Relaxed surfaces of InTe (I4/mcm)

Miller indices refer to the conventional cell with roughly a = 8.6 Å, c = 7.2 Å. A slab's termination, or an adsorbate's site, needn't be the most stable one. Unless it was free, the lattice is the bulk crystal's, which may come from another functional.

A (110) slab (8 In and 8 Te atoms), relaxed in RPBE with the first 12 atoms held:
16
Lattice="7.2814 0 0 -3.5617 6.3509 0 0 0 26.9061" pbc="T T F"
In 3.641 0 10.312
In -1.781 3.175 10.312
Te 1.059 3.644 10.312
Te -2.761 5.882 10.312
Te 4.571 1.588 12.525
In 0.93 1.588 13.453
In 2.79 4.763 13.453
Te -0.851 4.763 14.381
In 3.641 0 16.595
Te 6.481 0.469 16.595
Te 2.66 2.707 16.595
In -1.781 3.175 16.595
In 0.93 1.588 7.713
Te 4.571 1.588 8.114
Te -0.851 4.763 18.792
In 2.79 4.763 19.194

A (110) slab (8 In and 8 Te atoms), relaxed in RPBE with the first 10 atoms held:
16
Lattice="7.2814 0 0 -3.5617 6.3509 0 0 0 26.9061" pbc="T T F"
In 0.93 1.588 6.463
Te 4.571 1.588 6.864
In 3.641 0 9.062
In -1.781 3.175 9.062
Te 1.059 3.644 9.062
Te -2.761 5.882 9.062
Te 4.571 1.588 11.275
In 0.93 1.588 12.203
In 2.79 4.763 12.203
Te -0.851 4.763 13.131
Te 6.421 0.409 15.318
Te 2.72 2.766 15.318
In 3.564 0.011 15.374
In -1.704 3.165 15.374
Te -0.851 4.763 17.583
In 2.79 4.763 17.957

A (110) slab with S added as an adsorbate (8 In, 1 S and 8 Te atoms), relaxed in RPBE with the first 10 atoms held:
17
Lattice="7.2814 0 0 -3.5617 6.3509 0 0 0 26.9061" pbc="T T F"
In 0.93 1.588 6.463
Te 4.571 1.588 6.864
In 3.641 0 9.062
In -1.781 3.175 9.062
Te 1.059 3.644 9.062
Te -2.761 5.882 9.062
Te 4.571 1.588 11.275
In 0.93 1.588 12.203
In 2.79 4.763 12.203
Te -0.851 4.763 13.131
Te 6.463 0.341 15.148
Te 2.693 2.856 15.126
In 3.596 0.147 15.2
In 5.557 3.052 15.241
S -0.531 6.085 17.663
Te -0.907 3.68 17.912
In 2.215 4.711 18.032

A (110) slab with S added as an adsorbate (8 In, 1 S and 8 Te atoms), relaxed in RPBE with the first 10 atoms held:
17
Lattice="7.2814 0 0 -3.5617 6.3509 0 0 0 26.9061" pbc="T T F"
In 0.93 1.588 6.463
Te 4.571 1.588 6.864
In 3.641 0 9.062
In -1.781 3.175 9.062
Te 1.059 3.644 9.062
Te -2.761 5.882 9.062
Te 4.571 1.588 11.275
In 0.93 1.588 12.203
In 2.79 4.763 12.203
Te -0.851 4.763 13.131
Te 2.731 2.627 15.143
Te 6.549 0.432 15.177
In -1.72 3.107 15.319
In 0.113 6.218 15.453
In 1.82 4.38 17.43
Te -1.299 4.692 17.758
S 3.713 4.436 18.978

A (110) slab (8 In and 8 Te atoms), relaxed in RPBE with the first 10 atoms held:
16
Lattice="7.2814 0 0 -3.5617 6.3509 0 0 0 26.9061" pbc="T T F"
In 0.93 1.588 6.463
Te 4.571 1.588 6.864
In 3.641 0 9.062
In -1.781 3.175 9.062
Te 1.059 3.644 9.062
Te -2.761 5.882 9.062
Te 4.571 1.588 11.275
In 0.93 1.588 12.203
In 2.79 4.763 12.203
Te -0.851 4.763 13.131
Te 6.428 0.415 15.331
Te 2.72 2.756 15.295
In 3.575 0.006 15.365
In -1.703 3.165 15.379
Te -0.837 4.769 17.584
In 2.61 4.684 17.958
